Relaxed point defects in WSeS (P-3m1)

Each is one defect in a periodic cell, named by the atoms that it adds and removes. Nearby atoms may have rearranged, and its site needn't be the most stable one. Unless it was free, the lattice is the bulk crystal's, which may come from another functional.

One W vacancy (S24Se24W23), relaxed in r2SCAN+rVV10:
71
Lattice="-9.7007 -5.6007 0 9.7007 -5.6007 0 0 0 12.8296" pbc="T T T"
S -6.417 -7.493 1.537
S -3.183 -7.497 1.548
S 3.183 -7.497 1.548
S 6.417 -7.493 1.537
S 0 -7.377 1.521
S -8.005 -4.713 1.521
S -4.803 -4.698 1.537
S 4.803 -4.698 1.537
S 8.005 -4.713 1.521
S -1.613 -4.611 1.537
S 1.613 -4.611 1.537
S 0 -1.809 1.548
W -8.015 -6.515 3.037
W -1.566 -6.484 3.037
W 1.566 -6.484 3.037
W 8.015 -6.515 3.037
W -6.449 -3.803 3.037
W 6.449 -3.803 3.037
W -4.815 -6.555 3.072
W 4.815 -6.555 3.072
W -3.234 -3.734 3.08
W 0 -3.693 3.072
W 3.234 -3.734 3.08
Se -1.61 -10.264 4.735
Se 1.61 -10.264 4.735
Se -3.176 -7.501 4.731
Se 0 -7.475 4.735
Se 3.176 -7.501 4.731
Se 0 -1.8 4.731
Se -6.44 -7.471 4.775
Se 6.44 -7.471 4.775
Se -4.834 -4.689 4.775
Se 4.834 -4.689 4.775
Se -1.606 -4.642 4.775
Se 1.606 -4.642 4.775
Se 0 -9.334 8.04
Se -4.848 -6.535 8.045
Se -1.616 -6.535 8.042
Se 1.616 -6.535 8.042
Se 4.848 -6.535 8.045
Se -6.468 -3.734 8.042
Se -3.234 -3.734 8.045
Se 0 -3.732 8.045
Se 3.234 -3.734 8.045
Se 6.468 -3.734 8.042
Se -1.616 -0.932 8.042
Se 1.616 -0.932 8.042
W -3.232 -7.469 9.745
W 0 -7.468 9.742
W 3.232 -7.469 9.745
W -8.084 -4.667 9.742
W -4.851 -4.667 9.744
W -1.617 -4.668 9.744
W 1.617 -4.668 9.744
W 4.851 -4.667 9.744
W 8.084 -4.667 9.742
W -3.233 -1.866 9.744
W 0 -1.865 9.745
W 3.233 -1.866 9.744
S 0 -9.334 11.271
S -8.083 -6.532 11.274
S -4.849 -6.535 11.272
S -1.614 -6.535 11.274
S 1.614 -6.535 11.274
S 4.849 -6.535 11.272
S 8.083 -6.532 11.274
S -6.469 -3.736 11.274
S -3.234 -3.734 11.273
S 0 -3.733 11.272
S 3.234 -3.734 11.273
S 6.469 -3.736 11.274
